Relaxed point defects in Hf3Lu4O12 (P-1)

Each is one defect in a periodic cell, named by the atoms that it adds and removes. Nearby atoms may have rearranged, and its site needn't be the most stable one. Unless it was free, the lattice is the bulk crystal's, which may come from another functional.

Hf in place of one O atom (Hf13Lu16O47, charge -3, atomic moments summing to 1 μB), loosely relaxed in r2SCAN:
76
Lattice="-7.2556 -1.2633 6.0562 -7.2407 6.3341 -0.0021 -3.1937 -3.9072 -12.0841" pbc="T T T"
Hf -5.781 -1.932 -11.466
O -6.508 -2.492 -9.594
O -9.764 2.228 -9.417
Hf -6.784 -4.513 -9.073
O -12.112 1.312 -8.657
O -8.066 -0.276 -8.621
Lu -11.925 -0.84 -8.237
Lu -5.705 -0.794 -8.249
O -4.02 -2.14 -7.952
O -10.05 -2.02 -7.94
Lu -9.667 -4.064 -7.254
O -7.426 -4.166 -7.16
Lu -10.655 2.194 -7.246
O -8.454 1.534 -6.922
Hf -8.866 -0.671 -6.691
O -13.014 -1.431 -6.477
O -10.751 0.103 -6.532
O -6.821 -1.328 -6.447
O -8.955 -2.574 -5.669
Hf -7.647 3.165 -5.731
O -9.718 3.478 -5.667
O -12.291 2.292 -5.615
O -11.247 -4.163 -5.548
Hf -6.886 -3.161 -5.471
O -5.829 2.027 -5.524
O -14.483 0.285 -4.955
O -8.461 -0.02 -4.788
Lu -12.248 0.138 -4.84
Lu -6.29 0.026 -4.596
O -11.856 -1.943 -4.188
O -5.818 -1.974 -4.104
Lu -11.042 3.517 -3.984
Lu -9.978 -3.169 -3.834
O -14.898 2.608 -3.681
O -10.858 1.232 -3.483
O -8.32 2.463 -3.47
O -4.584 1.049 -3.423
Hf -2.528 0.525 -3.003
Hf -8.979 0.601 -2.922
Hf -15.055 0.684 -2.828
O -13.129 0.036 -2.746
O -9.157 -1.534 -2.547
O -2.714 -1.477 -2.464
O -6.99 0.065 -2.454
Lu -7.67 4.193 -2.267
Lu -6.829 -2.291 -2.146
O -11.946 3.329 -1.976
O -5.769 3.118 -1.836
Lu -12.024 1.301 -1.473
Lu -5.45 1.04 -1.215
O -3.185 0.928 -1.075
O -9.651 0.982 -0.995
Hf -9.867 -2.381 -0.794
Hf -10.79 4.359 -0.599
O -6.421 5.314 -0.478
O -5.348 -1.039 -0.4
O -8.721 3.678 -0.415
O -7.866 -2.431 -0.237
O -6.907 1.134 0.455
O -4.63 2.627 0.458
O -10.952 2.651 0.474
Hf -10.91 -0.248 0.56
Hf -8.783 1.883 0.707
O -10.193 5.394 1.084
Lu -6.909 -1.074 1.212
O -8.912 -0.274 1.155
Lu -7.96 5.218 1.193
O -13.828 3.122 1.802
O -7.643 3.189 1.918
Lu -5.733 2.041 2.218
Lu -12.001 2.045 2.285
O -5.54 -0.131 2.625
O -9.709 1.514 2.611
O -7.834 -1.191 3.409
O -11.199 3.722 3.573
Hf -11.869 3.142 5.492

Hf in place of one O atom (Hf13Lu16O47, charge -5, atomic moments summing to 0.8 μB), loosely relaxed in r2SCAN:
76
Lattice="-7.2556 -1.2633 6.0562 -7.2407 6.3341 -0.0021 -3.1937 -3.9072 -12.0841" pbc="T T T"
Hf -5.773 -1.924 -11.478
O -6.497 -2.496 -9.609
O -9.764 2.158 -9.458
Hf -6.777 -4.51 -9.077
O -8.065 -0.296 -8.614
O -12.114 1.319 -8.645
Lu -11.929 -0.836 -8.25
Lu -5.707 -0.786 -8.259
O -4.043 -2.157 -7.965
O -10.068 -2.027 -7.943
Lu -9.678 -4.067 -7.255
Lu -10.597 2.21 -7.263
O -7.432 -4.167 -7.17
O -8.415 1.467 -6.887
Hf -8.863 -0.678 -6.68
O -13.005 -1.423 -6.487
O -6.815 -1.338 -6.461
O -10.745 0.107 -6.537
Hf -7.654 3.174 -5.834
O -8.96 -2.586 -5.673
O -12.286 2.293 -5.627
O -9.734 3.466 -5.633
O -11.248 -4.172 -5.544
Hf -6.874 -3.163 -5.493
O -5.839 2.031 -5.528
O -14.463 0.303 -4.982
O -8.447 -0.052 -4.777
Lu -12.242 0.143 -4.841
Lu -6.259 0.027 -4.593
O -11.844 -1.942 -4.196
O -5.838 -1.985 -4.101
Lu -11.058 3.535 -3.977
Lu -9.948 -3.206 -3.793
O -14.891 2.592 -3.733
O -10.857 1.223 -3.494
O -4.627 1.06 -3.392
O -8.326 2.446 -3.408
Hf -8.971 0.593 -2.913
O -13.141 0.029 -2.758
Hf -15.071 0.728 -2.786
O -9.178 -1.548 -2.544
O -2.716 -1.479 -2.469
O -6.99 0.038 -2.442
Lu -7.682 4.191 -2.282
Lu -6.907 -2.351 -2.157
O -11.953 3.34 -1.972
O -5.771 3.128 -1.825
Lu -12.034 1.283 -1.48
Lu -5.444 1.031 -1.226
O -3.187 0.938 -1.06
O -9.603 1.013 -1.008
Hf -9.908 -2.386 -0.761
Hf -10.794 4.34 -0.61
O -6.412 5.321 -0.468
O -5.316 -1.023 -0.364
O -8.719 3.7 -0.416
O -7.897 -2.361 -0.222
O -6.868 1.164 0.442
O -10.965 2.621 0.456
O -4.616 2.659 0.476
Hf -10.881 -0.177 0.597
Hf -8.791 1.855 0.699
O -10.198 5.365 1.096
Lu -6.894 -1.066 1.219
O -8.836 -0.205 1.209
Lu -7.97 5.203 1.172
O -13.837 3.133 1.792
O -7.646 3.189 1.926
Lu -5.74 2.051 2.214
Lu -12.036 2.038 2.279
O -5.533 -0.109 2.635
O -9.762 1.534 2.628
Hf -9.793 -0.73 3.01
O -7.819 -1.205 3.422
O -11.213 3.735 3.565
Hf -11.863 3.155 5.493

Hf in place of one Lu atom (Hf25Lu31O96, charge +1), relaxed in r2SCAN:
152
Lattice="-2.0086 12.7181 -0.0172 -3.0427 3.8823 12.0907 11.4685 6.4089 -0.0216" pbc="T T T"
O 1.549 2.622 0.435
O 0.544 8.984 0.429
O 6.786 9.01 0.415
O 5.781 15.369 0.404
O 4.425 7.419 0.479
O 10.674 7.446 0.478
O 3.421 13.778 0.467
O 9.663 13.81 0.469
Hf 2.618 8.346 0.611
Hf 8.857 8.374 0.595
Hf 1.612 14.705 0.598
Hf 7.851 14.73 0.59
O 7.442 11.804 1.045
O 2.198 5.406 1.069
O 8.469 5.415 1.082
O 1.181 11.767 1.065
Lu 8.7 18.033 1.14
Lu 4.455 5.281 1.191
Lu 3.459 11.65 1.176
Lu 9.696 11.67 1.176
O 3.804 9.608 1.862
O 10.051 9.623 1.867
O 2.793 15.953 1.855
O 9.033 16.004 1.853
Lu 0.448 2.022 2.203
Lu -0.559 8.387 2.203
Lu 5.679 8.41 2.188
Lu 4.68 14.772 2.177
O 1.894 7.795 2.507
O 8.122 7.826 2.487
O 0.864 14.151 2.495
O 7.127 14.19 2.488
O -0.353 6.208 2.61
O 5.888 6.22 2.595
O 4.883 12.583 2.586
O -1.398 12.543 2.68
Hf 1.597 5.752 3.018
Hf 7.832 5.788 3.008
Hf 0.602 12.102 2.994
Hf 6.84 12.139 2.994
O 3.544 5.286 3.431
O 2.537 11.68 3.433
O 8.787 11.685 3.411
O 1.278 3.687 3.538
O 0.329 10.058 3.511
O 6.557 10.083 3.509
O 5.576 16.45 3.493
O 7.798 18.13 3.505
Lu 2.765 9.48 3.819
Lu 8.975 9.499 3.805
Lu 1.756 15.823 3.818
Lu 7.981 15.881 3.798
O 3.645 14.653 4.137
O -0.621 1.786 4.179
O -1.615 8.283 4.177
O 4.632 8.28 4.151
Lu -1.254 6.22 4.836
Lu 4.971 6.233 4.831
Hf -2.253 12.577 4.81
Lu 3.995 12.608 4.817
O -0.135 12.42 4.947
O 6.246 12.482 4.944
O 5.214 18.812 4.938
O 0.999 6.088 4.971
Hf 0.584 3.132 5.423
Hf -0.398 9.53 5.405
Hf 5.821 9.536 5.402
Hf 4.827 15.913 5.389
O -1.221 4.056 5.52
O 4.017 10.471 5.53
O -2.194 10.555 5.48
O 3.006 16.815 5.53
O 1.656 8.893 5.59
O 7.893 8.889 5.581
O 0.641 15.194 5.576
O 6.911 15.276 5.58
O -1.507 14.021 6.404
O 7.693 18.947 6.372
O 3.402 6.173 6.528
O -0.471 7.767 6.479
O 5.771 7.761 6.465
O 2.392 12.534 6.488
O 8.651 12.559 6.513
O 4.769 14.143 6.457
Hf 6.844 13.494 6.641
Hf 5.828 19.837 6.614
Hf 1.603 7.119 6.654
Hf 0.595 13.435 6.66
O 1.174 4.117 7.115
O 0.184 10.567 7.096
O 6.422 10.551 7.095
O 5.435 16.943 7.078
Lu 2.445 10.41 7.233
Lu 8.676 10.421 7.221
Lu 1.432 16.753 7.22
Lu 7.672 16.8 7.208
O 2.792 8.367 7.906
O 1.774 14.705 7.894
O 8.035 14.762 7.884
O 7.03 21.082 7.866
Lu -1.567 7.143 8.247
Lu 4.665 7.168 8.237
Lu -2.56 13.51 8.243
Lu 3.665 13.536 8.229
O 0.878 6.554 8.54
O -0.143 12.931 8.546
O 6.117 12.947 8.532
O 5.113 19.301 8.517
O -1.362 4.953 8.645
O -2.369 11.332 8.621
O 3.873 11.354 8.63
O 2.865 17.697 8.618
Hf 5.824 10.894 9.041
Hf -1.423 17.227 9.049
Hf 4.817 17.256 9.035
Hf -0.42 10.868 9.058
O 6.773 16.809 9.438
O 1.532 10.427 9.462
O 7.776 10.438 9.451
O -1.709 15.176 9.549
O 4.533 15.206 9.543
O 0.531 16.78 9.452
O -0.704 8.825 9.56
O 5.535 8.844 9.552
Lu 6.978 14.624 9.848
Lu 5.967 20.973 9.832
Lu 1.745 8.239 9.868
Lu 0.741 14.597 9.865
O -2.619 7.022 10.203
O 3.621 7.049 10.199
O -3.623 13.38 10.196
O 2.617 13.408 10.188
Lu -2.27 4.979 10.876
Lu -3.278 11.337 10.879
Lu 2.962 11.363 10.87
Lu 1.959 17.722 10.858
O -1.023 11.214 11
O 5.223 11.22 11
O -2.024 17.556 10.996
O 4.219 17.598 10.981
Hf 4.806 8.306 11.449
Hf -2.438 14.63 11.444
Hf 3.803 14.664 11.442
Hf -1.434 8.277 11.456
O 0.639 7.635 11.637
O -3.243 9.204 11.587
O 2.998 9.23 11.589
O -0.37 14.004 11.637
O 5.879 14.022 11.626
O -4.247 15.563 11.584
O 1.992 15.589 11.575
O 4.874 20.382 11.613

One interstitial O atom (Hf24Lu32O97, charge -2), relaxed in r2SCAN:
153
Lattice="-2.0086 12.7181 -0.0172 -3.0427 3.8823 12.0907 11.4685 6.4089 -0.0216" pbc="T T T"
O 1.506 2.602 0.435
O 0.55 8.99 0.428
O 6.763 9.013 0.447
O 3.393 13.789 0.438
O 5.777 15.348 0.4
O 4.42 7.415 0.524
O 10.646 7.423 0.459
O 9.679 13.788 0.457
Hf 2.625 8.345 0.608
Hf 8.82 8.323 0.56
Hf 1.579 14.681 0.605
Hf 7.87 14.701 0.601
O 1.169 11.792 1.031
O 7.444 11.825 1.026
O 2.187 5.393 1.067
O 8.467 5.457 1.058
Lu 4.451 5.285 1.208
Lu 9.681 11.643 1.174
Lu 3.439 11.66 1.155
Lu 8.695 17.998 1.168
O 2.786 15.951 1.846
O 3.818 9.615 1.859
O 9.995 9.598 1.864
O 9.076 15.968 1.866
Lu 0.398 2.02 2.207
Lu -0.537 8.373 2.197
Lu 4.674 14.766 2.162
Lu 5.696 8.427 2.264
O 1.896 7.786 2.493
O 8.102 7.808 2.497
O 4.878 12.589 2.524
O 0.867 14.165 2.502
O 7.14 14.188 2.47
O -0.347 6.185 2.578
O 5.889 6.208 2.628
O -1.364 12.563 2.587
Hf 1.595 5.741 3.014
Hf 0.589 12.116 2.991
Hf 6.813 12.105 2.995
Hf 5.847 18.468 2.995
O 2.538 11.72 3.349
O 3.541 5.287 3.433
O 8.781 11.678 3.395
O 7.8 18.008 3.401
O 1.292 3.684 3.516
O 0.345 10.067 3.507
O 5.557 16.417 3.473
O 6.543 10.107 3.555
Lu 2.762 9.51 3.796
Lu 8.91 9.494 3.827
Lu 1.753 15.831 3.816
Lu 8.005 15.817 3.824
O 3.625 14.675 4.12
O -0.637 1.879 4.18
O -1.56 8.258 4.157
O 4.633 8.274 4.227
Lu -1.264 6.214 4.817
Lu 5.029 6.197 4.832
Lu -2.256 12.552 4.833
Lu 3.98 12.648 4.773
O 6.226 12.693 4.821
O 0.962 6.051 4.95
O -0.001 12.439 4.948
O 5.326 18.767 4.924
O 3.99 10.561 5.329
Hf 0.574 3.144 5.412
Hf -0.363 9.531 5.422
Hf 4.86 15.879 5.399
O -1.24 4.064 5.529
O 3.019 16.809 5.542
O 1.693 8.83 5.556
Hf 5.709 9.465 5.645
O -2.189 10.423 5.553
O 0.646 15.231 5.579
O 6.9 15.26 5.598
O 7.813 8.908 5.663
O 5.852 7.504 6.441
O 3.376 6.206 6.516
O -0.468 7.775 6.487
O 2.417 12.543 6.51
O 8.736 12.615 6.489
O -1.474 14.097 6.467
O 4.75 14.127 6.461
O 7.684 18.88 6.512
Hf 0.614 13.452 6.649
Hf 1.542 7.075 6.665
Hf 6.824 13.339 6.67
Hf 5.87 19.797 6.654
O 6.591 11.071 6.885
O 1.167 4.183 7.106
O 0.254 10.528 7.111
O 5.416 16.927 7.09
Lu 2.644 10.368 7.213
Lu 8.692 10.453 7.199
Lu 7.672 16.734 7.221
Lu 1.441 16.804 7.228
O 4.783 9.498 7.482
O 1.762 14.745 7.902
O 7.986 14.69 7.907
O 7.049 21.103 7.879
O 2.558 8.31 7.955
Lu -1.577 7.143 8.249
Lu 4.571 7.373 8.207
Lu -2.571 13.477 8.24
Lu 3.651 13.585 8.253
O -0.126 12.917 8.542
O 0.786 6.527 8.579
O -2.353 11.285 8.644
O 6.022 12.949 8.573
O 2.869 17.764 8.617
O 5.228 19.279 8.567
O -1.397 4.943 8.664
O 3.762 11.491 8.741
Hf 5.699 10.789 8.859
Hf -0.383 10.865 9.04
Hf 4.808 17.294 9.034
Hf 0.561 4.51 9.066
O 7.693 10.425 9.354
O 0.515 16.805 9.446
O 6.763 16.779 9.449
O -0.72 8.817 9.582
O 1.517 10.408 9.551
O -1.703 15.165 9.552
O 4.501 15.23 9.573
O 5.634 8.774 9.72
Lu 6.929 14.588 9.842
Lu 1.677 8.238 9.915
Lu 0.718 14.618 9.858
Lu 5.941 20.977 9.85
O -2.643 7.009 10.205
O 3.58 7.082 10.2
O -3.613 13.362 10.202
O 2.567 13.442 10.234
Lu -2.337 4.959 10.844
Lu 1.965 17.757 10.825
O 5.199 11.209 10.945
Lu -3.269 11.315 10.865
Lu 2.957 11.382 10.894
O -1.012 11.223 11.002
O -2.071 17.554 10.991
O 4.214 17.605 10.981
Hf -2.449 14.629 11.436
Hf -1.464 8.252 11.467
Hf 4.798 8.298 11.492
Hf 3.776 14.674 11.452
O -4.263 15.561 11.55
O -3.258 9.184 11.598
O 2.981 9.227 11.632
O -0.37 14.005 11.635
O 5.849 13.996 11.63
O 1.977 15.627 11.565
O 0.598 7.616 11.673
O 4.904 20.352 11.677
